Relaxed structures: amorphous SiO2/HfO2 with an oxide layer of 50% Ac and 50% Nb

Each slab has the added oxide between SiO2 below and HfO2 above. Learned potentials melted, quenched and relaxed it. DFT then relaxed only its middle, for up to 12 steps.

A slab (Ac4Hf24Nb4O112Si24), relaxed in r2SCAN:
168
Lattice="10.5 0 0 0 10.5 0 0 0 30" pbc="T T F"
O 4.976 3.59 5.426
O 7.311 4.863 5.478
O 5.118 6.359 5.487
O 6.064 8.851 5.539
O 5.819 0.955 5.628
O 8.697 2.614 5.732
O 8.28 0.032 5.759
O 0.345 1.408 5.805
O 3.318 1.573 5.905
Si 5.746 4.946 5.943
O 3.46 8.271 6.142
Si 4.845 2.131 6.178
O 9.864 5.05 6.236
Si 5.002 7.804 6.216
Si 6.719 10.214 6.163
Si 9.296 1.217 6.309
Si 8.514 4.124 6.29
Si 1.825 1.175 6.483
O 1.703 10.051 6.488
O 1.164 7.209 6.693
Si 2.095 8.552 6.968
Si 0.31 5.913 7.267
O 5.679 4.941 7.575
O 5.481 2.404 7.688
O 1.847 2.175 7.771
O 7.958 3.794 7.787
O 5.318 7.782 7.816
O 6.62 9.999 7.801
O 9.252 0.925 7.938
O 1.253 4.799 8
Si 6.4 3.652 8.259
O 9.771 6.56 8.293
O 2.117 8.838 8.567
Si 1.799 3.466 8.749
Si 5.643 9.071 8.75
Si 8.354 10.428 8.861
O 8.858 8.914 8.967
O 4.357 10.012 9.068
O 3.242 3.735 9.454
Si 9.076 7.326 9.498
O 6.536 3.918 9.836
Si 3.055 9.276 9.785
O 7.78 6.405 9.851
O 7.623 0.741 10.007
O 0.77 3.188 10.001
O 6.47 8.669 10.028
O 3.567 7.963 10.542
Si 7.48 4.976 10.714
O 10.122 7.606 10.697
O 8.985 4.37 10.825
O 2.343 10.307 10.766
O 4.448 5.609 10.902
Si 3.326 4.412 10.965
O 1.894 5.245 11.111
Nb 0.25 4.363 11.505
Si 6.703 8.523 11.636
Si 7.55 0.898 11.689
Si 4.153 6.979 11.699
O 9.095 0.585 12.042
O 6.86 5.185 12.147
O 8.034 7.82 12.112
O 3.619 3.453 12.203
O 6.699 10.057 12.16
Si 9.647 7.613 12.275
O 5.452 7.789 12.275
O 6.868 2.132 12.354
Si 2.384 10.263 12.4
O 10.089 6.143 12.766
O 1.03 0.542 12.9
O 2.301 8.743 12.862
O 3.575 0.518 13.105
O 0.461 3.505 13.05
O 3.402 6.561 13.053
O 10.054 8.909 13.17
Si 10.022 0.041 13.254
Ac 5.607 3.804 13.63
Si 2.814 7.747 14.082
Ac 2.296 2.201 14.516
O 9.642 0.794 14.612
Ac 5.513 10.055 14.631
O 1.568 7.256 14.909
O 3.997 8.353 14.944
O 2.801 4.596 14.972
O 4.695 1.887 15.067
Ac 0.224 5.472 15.159
O 7.658 8.871 15.469
O 7.435 2.091 16.012
O 0.029 2.943 16.269
Nb 9.192 1.575 16.395
O 5.126 4.09 16.387
O 9.642 6.969 16.641
Nb 3.3 4.638 16.767
O 5.561 0.092 16.893
Hf 5.502 2.112 16.99
Nb 8.106 8 16.967
O 2.637 3.045 17.125
O 6.812 6.648 17.131
O 9.759 10.457 17.127
O 1.553 5.484 17.457
O 9.221 2.176 18.37
O 4.247 5.545 18.401
O 4.169 1.453 18.529
O 1.531 8.583 18.539
O 6.96 8.789 18.505
O 6.688 1.647 18.629
Hf 0.397 3.359 18.606
O 9.715 5.082 18.628
O 9.46 8.426 18.625
Hf 0.416 6.839 18.741
O 4.403 8.609 18.698
O 1.273 1.523 18.779
Hf 5.629 7.026 18.784
Hf 0.418 10.214 18.935
Hf 5.63 10.407 18.98
O 1.943 3.686 19.838
O 7.213 6.759 20.043
Hf 3.001 1.66 20.096
Hf 8.073 1.879 20.099
O 1.964 6.668 20.08
Hf 2.98 8.553 20.133
O 7.188 3.637 20.233
Hf 3.339 5.074 20.223
Hf 8.463 5.095 20.237
Hf 8.246 8.682 20.227
O 1.945 10.289 20.366
O 7.159 10.418 20.41
O 9.692 10.3 20.519
O 9.751 3.333 20.586
O 4.52 6.859 20.633
O 9.774 6.884 20.608
O 4.406 10.412 20.63
O 4.29 3.328 20.666
O 3.303 1.622 22.28
O 8.554 1.618 22.279
O 3.305 5.115 22.275
O 8.552 5.12 22.275
O 3.302 8.631 22.272
O 8.551 8.63 22.271
O 0.578 1.62 22.479
O 5.828 1.617 22.469
O 0.575 5.117 22.472
O 5.826 5.113 22.476
O 0.576 8.621 22.469
O 5.825 8.616 22.472
Hf 4.71 3.363 22.766
Hf 9.962 3.366 22.767
Hf 4.715 6.865 22.762
Hf 9.963 6.87 22.759
Hf 4.709 10.367 22.761
Hf 9.959 10.37 22.764
Hf 2.046 1.618 23.866
Hf 7.293 1.614 23.862
Hf 2.048 5.117 23.858
Hf 7.298 5.114 23.86
Hf 2.047 8.621 23.856
Hf 7.298 8.618 23.858
O 3.338 3.369 24.238
O 8.585 3.369 24.235
O 3.339 6.87 24.228
O 8.59 6.871 24.228
O 3.336 10.37 24.234
O 8.585 10.366 24.236
O 0.897 3.371 24.293
O 6.145 3.362 24.291
O 0.9 6.869 24.281
O 6.151 6.865 24.287
O 0.894 10.367 24.29
O 6.142 10.367 24.287

A slab (Ac4Hf24Nb4O112Si24), relaxed in r2SCAN:
168
Lattice="10.5 0 0 0 10.5 0 0 0 31" pbc="T T F"
O 4.485 0.013 5.401
O 4.401 7.62 5.463
O 4.502 2.638 5.947
O 2.312 8.982 6.041
Si 3.951 9.093 6
O 3.802 5.15 6.143
Si 5.057 1.201 6.398
O 6.688 1.162 6.563
Si 4.222 6.594 6.744
O 2.048 3.235 6.775
Si 3.596 3.694 6.791
O 0.42 6.954 7.178
Si 1.615 8.083 7.25
O 8.996 0.065 7.45
O 10.227 4.294 7.401
O 5.656 6.439 7.487
O 4.698 9.013 7.463
O 8.428 6.353 7.676
O 2.917 7.122 7.659
Si 7.608 0.792 7.879
O 4.47 0.941 7.915
Si 0.862 3.185 7.875
Si 9.959 5.845 7.917
O 0.477 1.61 8.058
O 0.916 9.347 8.051
Si 10.395 0.1 8.312
O 4.059 3.789 8.339
Si 6.963 6.134 8.379
Si 5.059 10.08 8.611
O 6.933 4.547 8.669
O 8.03 2.126 8.75
O 6.671 10.283 8.778
O 1.39 3.783 9.302
O 10.261 5.828 9.523
Si 7.227 3.259 9.606
O 6.932 7.061 9.697
O 9.893 10.413 9.847
Si 4.329 3.449 9.882
O 5.766 2.706 10.019
O 4.522 9.661 10.052
Si 0.924 4.972 10.285
O 3.275 2.446 10.594
O 4.361 4.853 10.698
O 2.134 5.967 10.677
O 8.031 3.684 10.965
O 0.813 8.572 11.062
Si 9.934 9.417 11.097
Si 7.37 7.408 11.199
O 8.712 8.358 11.248
O 0.38 4.323 11.68
Si 3.594 5.748 11.844
Nb 5.005 9.73 11.945
O 6.31 0.434 11.998
O 3.589 7.43 11.951
O 6.257 8.226 11.989
Si 2.974 1.84 12.059
O 7.541 6.037 12.063
O 3.397 0.309 12.175
O 1.365 1.858 12.325
Si 7.673 4.421 12.378
Nb 1.704 7.582 12.394
O 9.949 10.371 12.421
O 6.414 3.556 13.002
O 2.308 5.556 12.999
O 3.783 2.777 13.147
Si 0.757 4.983 13.115
O 4.655 5.348 13.084
O 0.111 6.518 13.059
Si 0.269 1.08 13.217
Si 4.928 3.862 13.632
O 8.731 4.548 13.591
O 9.477 1.958 13.656
O 1.792 8.657 13.793
O 4.938 9.616 13.931
Ac 7.646 0.391 14.068
O 0.718 4.095 14.447
O 0.948 0.568 14.574
Ac 8.691 6.848 14.815
O 9.364 9.185 15.023
Hf 9.427 3.365 15.246
O 4.857 3.764 15.272
O 5.529 1.087 15.431
Si 4.586 10.224 15.386
O 7.582 2.591 15.497
Hf 0.842 9.311 15.575
O 6.226 6.237 15.651
O 0.626 7.087 15.728
O 3.157 0.199 15.928
O 3.095 5.657 15.9
Ac 2.335 2.522 16.447
O 9.041 5.039 16.399
Si 2.056 6.776 16.415
O 2.73 8.261 16.387
O 5.367 9.215 16.399
O 10.392 2.241 16.519
Nb 4.986 5.382 16.57
Nb 6.31 2.14 16.866
O 0.407 9.464 17.542
O 7.428 0.994 17.572
O 6.042 4.046 17.633
Hf 4.217 8.576 17.828
O 1.872 6.622 18.047
O 4.707 6.69 17.985
O 3.44 4.179 18.197
O 4.771 1.827 18.297
O 0.628 4.27 18.342
Hf 9.411 5.093 18.362
Ac 9.836 0.984 18.568
O 1.947 1.433 18.568
O 9.626 7.145 18.579
O 8.377 3.388 18.752
Hf 0.936 8.221 19.107
O 2.687 9.211 19.146
O 5.08 9.826 19.176
Hf 4.936 3.534 19.404
Hf 2.074 5.085 19.46
O 6.926 6.69 19.489
O 7.979 9.747 19.546
Hf 3.282 0.595 19.735
Hf 8.385 7.889 19.965
O 3.941 5.122 20.545
O 1.203 6.626 20.529
O 0.022 9.337 20.474
O 9.323 5.082 20.618
O 6.735 1.757 20.672
Hf 8.201 3.443 20.658
O 6.337 4.319 20.698
Hf 6.369 10.214 20.652
O 9.612 2.026 20.799
O 1.586 3.769 20.973
Hf 5.608 6.392 21.007
O 4.206 2.531 21.067
O 1.919 0.783 21.285
O 4.415 0.023 21.545
O 6.838 8.297 21.486
O 9.428 7.492 21.71
Hf 0.61 2.253 22.071
O 4.189 7.347 22.12
Hf 3.221 3.997 22.322
Hf 0.205 5.816 22.337
Hf 5.845 2.203 22.518
O 6.676 5.948 22.613
Hf 0.074 9.221 22.557
O 6.763 0.189 22.67
O 2.218 5.559 22.815
Hf 3.122 0.468 23.05
O 10.312 3.893 23.096
Hf 7.984 7.511 23.131
O 10.27 0.725 23.193
O 2.369 2.397 23.222
O 5.003 4.02 23.324
O 7.791 2.6 23.388
O 1.836 9.523 23.354
O 0.75 7.434 23.602
Hf 2.841 7.592 23.605
O 8.926 9.191 23.749
O 9.047 5.933 23.838
O 4.838 1.211 23.874
Hf 8.56 0.849 24.308
Hf 5.645 5.733 24.347
O 3.958 9.325 24.306
Hf 5.878 9.776 24.287
Hf 8.684 3.976 24.523
O 6.443 7.804 24.458
O 3.891 6.465 24.849
O 7.03 4.735 25.321
O 9.282 2.321 25.427
O 7.117 0.157 25.478

A slab (Ac4Hf24Nb4O112Si24), relaxed in r2SCAN:
168
Lattice="10.5 0 0 0 10.5 0 0 0 30" pbc="T T F"
O 0.985 2.749 5.298
O 1.237 5.369 5.425
O 4.037 5.784 5.496
O 2.299 7.861 5.65
O 2.121 0.061 5.672
O 10.129 0.573 5.673
O 9.185 4.072 5.88
Si 1.067 1.28 6.007
Si 0.334 4.105 5.995
O 6.572 4.59 5.984
Si 2.515 6.272 5.973
O 6.233 7.219 6.044
O 8.583 8.67 5.977
O 7.373 2.01 6.06
Si 5.492 5.781 6.31
Si 7.741 3.559 6.511
Si 1.964 9.177 6.547
O 6.373 9.893 6.517
Si 9.562 9.841 6.585
Si 7.108 8.425 6.676
Si 7.122 0.737 7.075
O 0.416 9.106 7.097
O 8.574 0.166 7.602
O 1.441 1.63 7.576
O 0.587 4.054 7.596
O 2.531 6.176 7.59
O 5.068 5.57 7.87
O 2.905 9.26 7.873
O 3.155 3.699 8.14
O 7.752 3.458 8.167
O 7.347 8.009 8.236
O 6.284 1.317 8.331
Si 1.657 3.068 8.312
Si 3.575 5.255 8.425
O 4.856 7.96 9.117
Si 7.075 2.451 9.215
Si 3.541 8.929 9.258
Si 6.409 8.127 9.604
O 4.011 10.381 9.848
O 1.3 2.821 9.858
O 3.623 5.386 10.067
O 8.243 1.8 10.154
O 6.156 3.363 10.158
O 2.415 8.215 10.17
O 7.139 7.049 10.575
O 6.233 9.414 10.648
Si 4.776 10.174 11.268
Si 0.981 3.213 11.382
O 1.067 10.132 11.402
O 9.87 3.464 11.532
Si 8.739 2.307 11.613
Si 3.451 4.848 11.607
Si 2.078 8.837 11.641
Si 6.143 3.693 11.744
O 1.896 4.447 11.792
O 4.531 3.667 12.007
O 3.579 9.389 12.113
O 5.446 0.718 12.231
O 6.643 5.162 12.214
Si 6.888 6.76 12.16
O 9.454 0.999 12.347
O 1.344 2.04 12.444
O 7.367 2.755 12.387
O 5.494 7.578 12.52
Si 0.597 0.596 12.604
O 1.339 7.844 12.624
O 3.636 5.894 12.808
Ac 7.365 10.041 13.135
O 7.886 7.413 13.24
Si 4.543 6.895 13.651
O 0.928 10.497 14.035
O 3.467 7.876 14.43
O 5.553 6.401 14.831
Ac 0.6 8.016 14.821
O 7.634 1.061 14.937
O 8.858 9.134 15.053
O 6.035 9.071 15.189
O 9.203 6.298 15.497
Hf 7.566 7.562 15.549
O 7.531 3.714 15.579
O 5.266 2.472 15.685
Ac 2.009 1.659 15.824
Si 6.824 2.194 15.751
O 2.665 4.433 15.907
Nb 4.341 8.697 15.916
O 3.238 10.083 16.199
O 10.345 1.129 16.345
O 10.419 4.015 16.483
Nb 8.718 4.757 16.601
Hf 8.797 0.11 16.686
Ac 4.942 4.747 16.734
O 7.234 6.13 17.044
O 0.989 6.633 17.143
O 7.378 1.716 17.208
O 4.161 7.375 17.174
O 7.772 8.627 17.32
O 10.411 9.119 17.301
Hf 1.564 4.681 17.464
O 2.995 3.029 17.993
O 8.519 4.16 18.426
Nb 0.386 7.866 18.486
O 8.871 0.684 18.806
O 2.804 5.665 18.813
O 2.633 0.697 18.916
O 5.652 3.361 18.924
Hf 7.258 7.434 18.912
O 5.626 6.055 19.037
O 9.322 6.716 18.975
O 2.203 8.389 18.98
O 5.574 8.613 18.96
O 5.607 0.916 19.091
Hf 7.386 2.152 19.221
Nb 3.96 2.049 19.342
Hf 3.964 7.402 19.344
O 0.632 4.143 19.411
O 0.173 8.914 20.176
Hf 9.261 5.033 20.286
O 7.632 8.922 20.333
Hf 2.128 10.026 20.449
Hf 5.808 4.723 20.52
Hf 5.724 9.953 20.501
Hf 9.232 10.262 20.536
O 3.77 3.513 20.608
Hf 2.161 4.861 20.554
O 7.611 3.625 20.657
O 7.474 6.138 20.808
O 3.909 8.91 20.774
O 0.497 0.803 21.011
O 3.927 0.918 21.015
O 7.415 0.935 20.965
O 0.49 6.041 21.028
O 3.943 6.121 21.013
O 2.201 4.963 22.63
O 5.71 4.968 22.626
O 9.208 4.968 22.633
O 2.203 10.212 22.629
O 5.712 10.215 22.626
O 9.213 10.214 22.622
O 2.206 2.236 22.828
O 5.708 2.239 22.819
O 9.207 2.242 22.82
O 2.216 7.488 22.825
O 5.715 7.492 22.817
O 9.218 7.489 22.825
Hf 0.455 1.121 23.111
Hf 3.958 1.124 23.114
Hf 7.46 1.124 23.108
Hf 0.465 6.372 23.119
Hf 3.965 6.375 23.112
Hf 7.465 6.375 23.113
Hf 2.207 3.707 24.214
Hf 5.71 3.709 24.208
Hf 9.207 3.708 24.213
Hf 2.216 8.957 24.214
Hf 5.718 8.957 24.209
Hf 9.218 8.96 24.209
O 0.453 2.555 24.64
O 3.961 2.559 24.639
O 7.456 2.558 24.636
O 0.459 4.997 24.59
O 3.957 4.999 24.58
O 7.456 5 24.586
O 0.469 7.804 24.646
O 3.971 7.807 24.64
O 7.464 7.808 24.638
O 0.459 10.246 24.583
O 3.961 10.248 24.582
O 7.469 10.248 24.577

A slab (Ac4Hf24Nb4O112Si24), relaxed in r2SCAN:
168
Lattice="10.5 0 0 0 10.5 0 0 0 30" pbc="T T F"
O 5.09 1.649 5.303
O 2.459 2.173 5.318
O 3.092 10.142 5.285
O 7.808 2.2 5.568
O 2.63 7.328 5.592
Si 3.602 1.123 5.788
O 6.095 4.151 5.829
O 10.441 2.784 5.883
O 9.418 0.23 6.046
Si 6.279 2.517 6.019
O 2.141 4.635 5.976
O 0.182 6.115 6.038
Si 3.26 8.761 6.136
Si 1.507 3.139 6.215
Si 9.194 1.832 6.344
Si 1.749 6.162 6.368
O 4.846 8.746 6.359
O 8.343 5.433 6.475
O 9.32 8.074 6.603
Si 6.777 5.261 6.82
O 6.265 6.781 6.775
O 7.219 9.412 6.898
Si 9.443 6.507 6.974
Si 8.832 9.543 6.999
Si 6.088 8.315 7.265
O 3.617 1.126 7.419
O 6.202 2.205 7.618
O 2.619 8.9 7.613
O 1.699 2.822 7.81
O 8.988 1.961 7.969
O 1.749 6.509 7.976
O 6.53 4.688 8.319
Si 3.077 2.262 8.446
O 4.138 3.494 8.546
O 9.324 9.931 8.497
O 9.465 6.393 8.606
Si 5.746 3.326 8.697
Si 2.61 7.685 8.688
O 5.972 8.357 8.898
O 3.969 6.852 9.002
Si 9.228 0.899 9.168
O 2.992 1.599 9.898
O 0.086 1.286 9.972
Si 5.125 7.456 9.959
O 2.208 8.564 9.968
O 6.088 2.833 10.175
Si 9.781 6.282 10.223
O 8.022 0.883 10.26
O 5.991 6.286 10.603
O 10.033 7.851 10.641
O 0.419 5.412 10.933
O 8.454 5.63 11.065
O 4.43 8.206 11.228
Si 2.928 8.813 11.411
Si 3.08 1.447 11.493
Si 0.269 1.138 11.579
Si 5.824 2.867 11.747
Si 6.977 5.741 11.738
O 3.215 10.367 11.812
Si 8.062 0.886 11.884
O 0.299 10.077 11.927
Si 0.195 8.46 12.001
O 1.615 1.915 12.075
O 4.292 2.389 12.08
O 9.422 1.745 12.27
O 6.343 4.315 12.274
O 1.783 8.082 12.316
O 6.783 1.746 12.475
O 8.029 9.902 12.455
O 7.146 6.696 13.028
O 9.795 7.884 13.199
Ac 10.485 5.108 13.315
Nb 7.721 8.414 13.741
O 6.149 9.201 14.228
O 3.037 7.803 14.744
O 2.908 5.042 14.803
O 8.764 0.681 14.902
O 10.094 3.246 14.886
O 0.702 6.549 15.121
O 3.892 0.726 15.175
Ac 6.328 1.223 15.238
Si 2.312 6.506 15.284
O 8.364 8.137 15.401
O 0.872 0.786 15.752
O 5.187 3.24 15.944
Nb 9.656 1.821 15.961
O 5.28 5.983 16.198
Ac 4.805 8.382 16.277
Ac 0.087 8.731 16.295
Nb 2.652 1.055 16.424
Nb 4.119 4.619 16.352
O 8.075 2.619 16.758
O 2.551 2.931 16.825
O 2.64 6.412 16.892
O 6.597 10.056 16.877
O 2.527 9.704 16.973
O 9.381 0.528 17.89
O 8.992 8.093 18.339
O 3.819 1.077 18.353
O 3.833 4.629 18.395
O 9 4.827 18.507
O 1.372 1.174 18.605
O 6.483 4.769 18.585
O 6.43 8.004 18.554
O 1.161 8.159 18.613
Hf 7.658 9.897 18.55
Hf 7.688 3.132 18.691
O 1.303 4.67 18.716
O 3.738 8.169 18.676
O 6.731 1.302 18.768
Hf 2.483 2.952 18.928
Hf 2.485 6.428 18.927
Hf 7.78 6.439 18.949
Hf 2.569 9.867 19.028
Hf 10.323 1.043 19.943
O 9.236 2.764 19.933
Hf 5.195 1.175 20.07
Hf 5.135 4.655 20.115
Hf 10.339 4.655 20.074
Hf 5.15 8.154 20.142
Hf 10.259 8.188 20.106
O 9.155 9.92 20.226
O 3.982 2.893 20.277
O 3.954 6.337 20.338
O 9.157 6.465 20.408
O 6.484 9.862 20.429
O 4.008 9.979 20.416
O 1.175 2.904 20.547
O 1.174 6.441 20.545
O 1.188 9.898 20.548
O 6.495 3.028 20.55
O 6.489 6.411 20.58
O 0.063 1.173 22.205
O 5.312 1.168 22.217
O 0.058 4.669 22.205
O 5.308 4.663 22.219
O 0.06 8.171 22.207
O 5.309 8.159 22.218
O 2.592 1.168 22.401
O 7.841 1.166 22.41
O 2.588 4.672 22.403
O 7.835 4.663 22.418
O 2.59 8.171 22.403
O 7.838 8.165 22.413
Hf 1.474 2.919 22.684
Hf 6.724 2.913 22.705
Hf 1.474 6.42 22.686
Hf 6.724 6.414 22.705
Hf 1.475 9.92 22.687
Hf 6.727 9.915 22.701
Hf 4.058 1.166 23.797
Hf 9.316 1.167 23.796
Hf 4.057 4.668 23.799
Hf 9.315 4.664 23.797
Hf 4.057 8.167 23.799
Hf 9.314 8.166 23.797
O 0.111 2.919 24.162
O 2.911 2.919 24.213
O 5.354 2.914 24.177
O 8.168 2.913 24.23
O 0.11 6.418 24.163
O 2.911 6.421 24.218
O 5.354 6.412 24.177
O 8.169 6.418 24.227
O 0.109 9.922 24.162
O 2.91 9.918 24.221
O 5.353 9.916 24.168
O 8.167 9.918 24.227

A slab (Ac4Hf24Nb4O112Si24), relaxed in r2SCAN:
168
Lattice="10.5 0 0 0 10.5 0 0 0 30" pbc="T T F"
O 4.387 8.602 5.401
O 2.157 7.042 5.54
O 7.006 9.18 5.566
O 1.742 9.541 5.619
O 4.971 0.527 5.811
O 9.665 8.575 5.828
Si 2.89 8.423 5.976
Si 5.517 9.542 6.117
O 10.315 5.756 6.22
O 10.125 0.453 6.348
O 5.868 2.868 6.255
O 2.182 4.626 6.28
O 7.888 6.806 6.324
O 8.047 4.34 6.425
Si 8.16 8.385 6.399
Si 0.329 9.527 6.438
Si 1.388 6 6.518
O 3.144 2.26 6.563
Si 4.702 1.822 6.722
O 0.4 2.81 6.739
Si 8.85 5.644 6.889
Si 1.938 3.24 7.043
Si 7.188 3.207 7.147
Si 9.874 1.693 7.32
O 8.286 2.009 7.302
O 3.113 8.473 7.593
O 5.635 9.435 7.73
O 1.496 6.551 8.049
O 8.072 8.752 7.994
O 0.643 9.047 7.976
O 4.987 1.571 8.314
O 8.966 5.626 8.512
Si 1.843 8.073 8.517
O 1.97 3.516 8.628
O 6.578 3.609 8.617
O 10.328 1.296 8.805
Si 6.776 9.222 8.857
O 7.097 0.166 9.428
Si 5.514 2.68 9.41
O 4.301 3.633 9.857
Si 2.754 3.235 10.023
O 6.664 8.133 10.009
Si 8.995 5.958 10.095
O 1.964 8.204 10.094
Si 10.025 1.318 10.415
O 2.631 1.682 10.513
O 10.276 5.176 10.623
O 6.107 2.034 10.78
O 7.571 5.494 10.763
O 9.303 7.425 10.835
O 4.379 8.497 10.841
Si 7.017 0.705 10.938
O 0.511 0.258 11.116
O 10.404 2.726 11.129
O 2.126 4.201 11.147
O 8.584 1.083 11.174
Si 2.883 8.41 11.425
Si 5.868 8.514 11.367
Si 0.561 4.159 11.561
Si 1.962 0.759 11.685
O 6.343 10.018 11.834
O 2.726 9.91 12.032
Si 7.024 5.895 12.239
O 6.141 7.274 12.366
Si 9.267 7.596 12.448
O 2.706 7.286 12.501
O 8.716 9.063 12.909
O 6.277 4.714 12.978
O 1.774 1.589 13.068
O 0.421 4.369 13.124
O 8.365 6.364 13.088
O 4.277 2.161 13.27
O 0.021 7.702 13.548
O 7.155 2.143 13.624
Ac 9.721 2.024 13.874
Nb 5.717 3.14 14.028
Si 9.749 9.077 14.241
Ac 2.071 5.958 14.28
O 0.086 10.371 14.472
Nb 3.004 1.593 14.678
O 4.151 4.61 14.719
O 3.145 10.307 15.186
O 8.839 8.721 15.53
O 1.7 2.576 15.614
O 9.569 3.695 15.579
O 4.574 2.202 15.7
O 6.52 3.854 15.77
Ac 7.167 6.651 15.891
O 8.512 1.291 16.165
O 5.372 8.512 16.168
O 2.476 7.638 16.28
O 0.511 6.01 16.412
Hf 4.407 4.119 16.632
Nb 3.755 9.096 16.627
Hf 0.553 4.001 16.851
O 2.52 4.837 16.853
Hf 8.098 3.125 16.964
Hf 8.502 10.038 17.163
O 5.241 5.812 17.295
O 8.424 5.192 17.384
O 7.962 7.983 17.832
O 3.943 10.497 17.848
Nb 1.815 6.536 17.88
O 6.822 0.21 18.046
O 9.886 2.879 18.138
O 3.949 2.906 18.337
O 6.768 3.023 18.539
O 0.365 7.641 18.532
O 3.469 7.969 18.477
O 0.519 5.072 18.743
Hf 5.277 1.359 18.793
Hf 9.043 6.42 18.858
O 9.48 10.06 18.855
O 3.033 5.524 19.229
Hf 4.92 6.412 19.21
O 6.967 6.124 19.458
Ac 7.066 9.098 19.934
O 1.746 10.308 19.942
Hf 10.285 3.486 20.091
Hf 0.247 9.021 20.142
Hf 3.505 3.712 20.174
Hf 3.366 9.25 20.208
O 4.999 10.471 20.186
Hf 7.044 4.126 20.27
O 8.942 4.978 20.289
O 5.133 4.936 20.498
O 5.185 2.488 20.615
O 1.702 2.876 20.589
O 5.049 7.833 20.632
O 9.023 7.781 20.578
O 8.634 2.532 20.691
O 1.827 7.834 20.722
O 6.986 3.749 22.319
O 3.484 3.753 22.32
O 10.484 3.752 22.318
O 3.491 8.998 22.315
O 6.986 9.002 22.317
O 10.492 9.003 22.314
O 3.487 1.225 22.505
O 6.983 1.224 22.51
O 10.485 1.227 22.512
O 3.485 6.473 22.515
O 6.989 6.471 22.507
O 10.481 6.476 22.513
Hf 1.736 2.342 22.798
Hf 5.234 2.344 22.8
Hf 8.733 2.342 22.8
Hf 1.734 7.589 22.798
Hf 5.238 7.59 22.799
Hf 8.735 7.592 22.798
Hf 3.482 5.004 23.905
Hf 6.985 5.006 23.902
Hf 10.48 5.004 23.904
Hf 3.488 10.254 23.896
Hf 6.984 10.256 23.901
Hf 10.487 10.254 23.898
O 1.739 0.9 24.322
O 5.233 0.905 24.328
O 8.733 0.905 24.327
O 1.733 3.708 24.274
O 5.232 3.712 24.275
O 8.733 3.712 24.274
O 1.729 6.15 24.328
O 5.238 6.153 24.326
O 8.731 6.156 24.333
O 1.739 8.958 24.269
O 5.239 8.961 24.271
O 8.739 8.965 24.266
